Relaxed structures: P6/mmm ThNi2(10-11) on R-3m Sr3P2O8(01-12)

4 cells of ThNi2(10-11) on 2 of Sr3P2O8(01-12), with [11-2-3] along [2-1-10]; the film is strained by −2.1% and −4.9% in the plane and +5.8% along its normal. The learned potential PET-MAD placed the film on the substrate, for up to three pairs of terminations. DFT then relaxed up to 6 Å on each side of the interface, with the rest of the substrate held and the rest of the film rigid, and the same atoms of each slab alone.

The interface (40 Ni, 80 O, 20 P, 30 Sr and 20 Th atoms), relaxed in r2SCAN+rVV10:
190
Lattice="5.3633 0 0 0 14.5455 0 0 0 48" pbc="T T F"
O 2.682 3.683 7.057
O 2.682 10.956 7.057
Sr 5.362 3.048 7.544
Sr 5.362 10.321 7.544
O 2.69 6.2 7.665
O 2.69 13.473 7.665
P 2.684 4.766 8.148
P 2.684 12.039 8.148
O 1.377 1.553 8.991
O 3.987 1.552 8.992
O 1.377 8.826 8.991
O 3.987 8.825 8.992
O 1.408 4.545 9.061
O 3.957 4.541 9.064
O 1.408 11.817 9.061
O 3.957 11.813 9.064
Sr 0.002 6.704 9.167
Sr 0.002 13.977 9.167
P 2.681 1.377 9.799
P 2.681 8.65 9.799
O 2.682 7.269 10.481
O 2.682 14.542 10.481
Sr 0.001 2.969 10.84
Sr 0.001 10.242 10.84
O 2.68 2.47 10.916
O 2.68 9.742 10.916
O 5.363 5.543 11.379
O 5.363 12.815 11.379
Sr 2.683 5.032 11.45
Sr 2.683 12.305 11.45
O 0 0.746 11.806
O 0 8.019 11.806
P 0 6.643 12.472
P 0 13.916 12.472
O 1.258 3.477 13.159
O 4.105 3.477 13.159
O 1.258 10.749 13.159
O 4.105 10.749 13.159
Sr 2.682 1.34 13.256
Sr 2.682 8.613 13.256
O 1.258 6.476 13.353
O 4.105 6.476 13.353
O 1.258 13.749 13.353
O 4.105 13.749 13.353
P 0 3.31 14.04
P 0 10.583 14.04
O 0 1.926 14.691
O 0 9.199 14.691
Sr 2.682 4.933 14.987
Sr 2.682 12.206 14.987
O 0 4.404 15.13
O 0 11.677 15.13
O 2.682 0.253 15.584
O 2.682 7.526 15.584
Sr 0 6.997 15.727
Sr 0 14.27 15.727
O 2.682 2.731 16.023
O 2.682 10.004 16.023
P 2.682 1.348 16.674
P 2.682 8.621 16.674
O 1.424 5.454 17.361
O 3.939 5.454 17.361
O 1.424 12.727 17.361
O 3.939 12.727 17.361
Sr 0 3.318 17.459
Sr 0 10.59 17.459
O 1.424 1.181 17.555
O 3.939 1.181 17.555
O 1.424 8.454 17.555
O 3.939 8.454 17.555
P 2.682 5.287 18.243
P 2.682 12.56 18.243
O 2.682 3.904 18.894
O 2.682 11.177 18.894
Sr 0 6.911 19.19
Sr 0 14.183 19.19
O 2.682 6.382 19.333
O 2.682 13.655 19.333
O 0 2.231 19.787
O 0 9.504 19.787
Sr 2.682 1.702 19.93
Sr 2.682 8.975 19.93
O 0 4.709 20.226
O 0 11.982 20.226
P 0 3.325 20.877
P 0 10.598 20.877
O 1.258 0.159 21.564
O 4.105 0.159 21.564
O 1.258 7.432 21.564
O 4.105 7.432 21.564
Sr 2.682 5.295 21.661
Sr 2.682 12.568 21.661
O 1.258 3.159 21.758
O 4.105 3.159 21.758
O 1.258 10.431 21.758
O 4.105 10.431 21.758
P 5.359 7.274 22.44
P 0.004 14.536 22.449
O 0.007 5.902 23.123
O 5.354 13.145 23.082
Sr 2.656 8.885 23.419
Sr 2.709 1.576 23.456
O 5.339 8.381 23.523
O 0.025 1.069 23.567
O 2.692 4.15 23.989
O 2.674 11.45 23.98
Sr 0.006 3.671 24.106
Sr 5.347 10.986 24.101
O 2.711 6.643 24.435
O 2.637 13.937 24.477
P 2.717 5.249 25.096
P 2.639 12.531 25.106
Sr 5.317 7.159 25.691
O 1.221 9.424 25.693
O 4.141 2.076 25.793
O 1.418 5.075 25.909
O 4.011 5.065 25.903
O 1.349 12.328 25.911
O 3.939 12.348 25.916
Sr 0.055 14.434 25.928
O 3.711 9.17 25.98
O 1.645 2.002 26.093
P 2.348 9.136 26.702
P 3.006 1.884 26.826
O 2.047 7.726 27.272
O 3.142 0.478 27.446
Sr 0.364 3.623 27.532
Sr 4.982 10.873 27.538
O 2.334 10.19 27.825
O 3.158 2.986 27.902
Th 1.6 7.051 29.517
Ni 0.45 13.093 29.826
Th 2.811 14.252 29.783
Th 1.848 10.622 30.23
Ni 1.342 2.288 30.327
Th 3.574 3.623 30.339
Ni 5.107 8.99 30.277
Ni 5.104 0.708 30.42
Ni 0.889 4.622 30.564
Ni 4.628 6.483 30.712
Ni 4.336 11.472 30.662
Ni 3.143 8.206 31.196
Ni 3.505 1.435 32.054
Ni 2.609 12.482 32.174
Ni 1.13 8.794 32.359
Ni 4.939 5.037 32.542
Th 5.112 13.498 32.715
Th 0.81 2.521 32.906
Th 2.144 6.222 32.987
Ni 4.764 7.323 33.121
Th 3.771 9.978 33.078
Ni 2.226 14.501 33.323
Ni 3.478 3.443 33.371
Ni 1.072 11.01 33.359
Ni 0.789 0.608 35.117
Ni 2.13 4.245 35.117
Ni 3.471 7.881 35.117
Ni 4.812 11.517 35.117
Th 3.412 1.664 35.583
Th 4.753 5.3 35.583
Th 0.731 8.937 35.583
Th 2.072 12.573 35.583
Ni 0.662 2.724 36.048
Ni 2.003 6.361 36.048
Ni 3.344 9.997 36.048
Ni 4.684 13.633 36.048
Ni 4.603 3.322 37.827
Ni 0.58 6.958 37.827
Ni 1.921 10.594 37.827
Ni 3.262 14.231 37.827
Th 0.547 0.734 38.179
Th 1.888 4.37 38.179
Th 3.228 8.007 38.179
Th 4.569 11.643 38.179
Ni 3.213 1.772 38.903
Ni 4.554 5.408 38.903
Ni 0.531 9.044 38.903
Ni 1.872 12.681 38.903
Ni 1.553 2.47 40.467
Ni 2.894 6.106 40.467
Ni 4.235 9.742 40.467
Ni 0.212 13.379 40.467
Ni 5.113 1.075 40.908
Ni 1.09 4.711 40.908
Ni 2.431 8.348 40.908
Ni 3.772 11.984 40.908
Th 4.04 3.559 40.969
Th 0.017 7.196 40.969
Th 1.358 10.832 40.969
Th 2.699 14.469 40.969

The strained slab of P6/mmm ThNi2(10-11) alone (40 Ni and 20 Th atoms), relaxed in r2SCAN+rVV10:
60
Lattice="5.3633 0 0 0 14.5455 0 0 0 25.6" pbc="T T F"
Th 0.664 6.683 6.998
Ni 1.271 2.315 7.673
Ni 4.619 12.762 7.722
Th 3.974 3.465 7.836
Ni 3.382 6.305 7.799
Ni 3.667 10.379 7.834
Th 2.268 14.443 7.81
Th 0.894 10.725 7.85
Ni 5.001 0.594 8.092
Ni 1.521 4.571 8.138
Ni 2.29 8.412 8.294
Ni 4.755 8.189 8.566
Ni 2.76 12.231 9.107
Ni 5.043 5.365 9.523
Ni 3.514 1.465 9.927
Ni 0.954 9.158 10.198
Th 0.965 2.601 10.42
Th 2.295 6.294 10.385
Th 4.913 13.584 10.401
Th 3.624 9.939 10.532
Ni 2.162 14.04 10.687
Ni 3.68 3.736 10.78
Ni 1.205 11.473 10.759
Ni 4.984 7.294 10.862
Ni 0.842 0.592 12.615
Ni 2.183 4.228 12.615
Ni 3.523 7.865 12.615
Ni 4.864 11.501 12.615
Th 3.465 1.648 13.08
Th 4.806 5.284 13.08
Th 0.783 8.921 13.08
Th 2.124 12.557 13.08
Ni 0.715 2.708 13.546
Ni 2.055 6.345 13.546
Ni 3.396 9.981 13.546
Ni 4.737 13.617 13.546
Ni 4.655 3.306 15.324
Ni 0.633 6.942 15.324
Ni 1.974 10.578 15.324
Ni 3.314 14.215 15.324
Th 0.6 0.718 15.676
Th 1.94 4.354 15.676
Th 3.281 7.991 15.676
Th 4.622 11.627 15.676
Ni 3.265 1.756 16.4
Ni 4.606 5.392 16.4
Ni 0.584 9.028 16.4
Ni 1.925 12.665 16.4
Ni 1.606 2.454 17.964
Ni 2.946 6.09 17.964
Ni 4.287 9.726 17.964
Ni 0.265 13.363 17.964
Ni 5.165 1.059 18.405
Ni 1.143 4.695 18.405
Ni 2.483 8.332 18.405
Ni 3.824 11.968 18.405
Th 4.092 3.543 18.467
Th 0.07 7.18 18.467
Th 1.411 10.816 18.467
Th 2.752 14.453 18.467
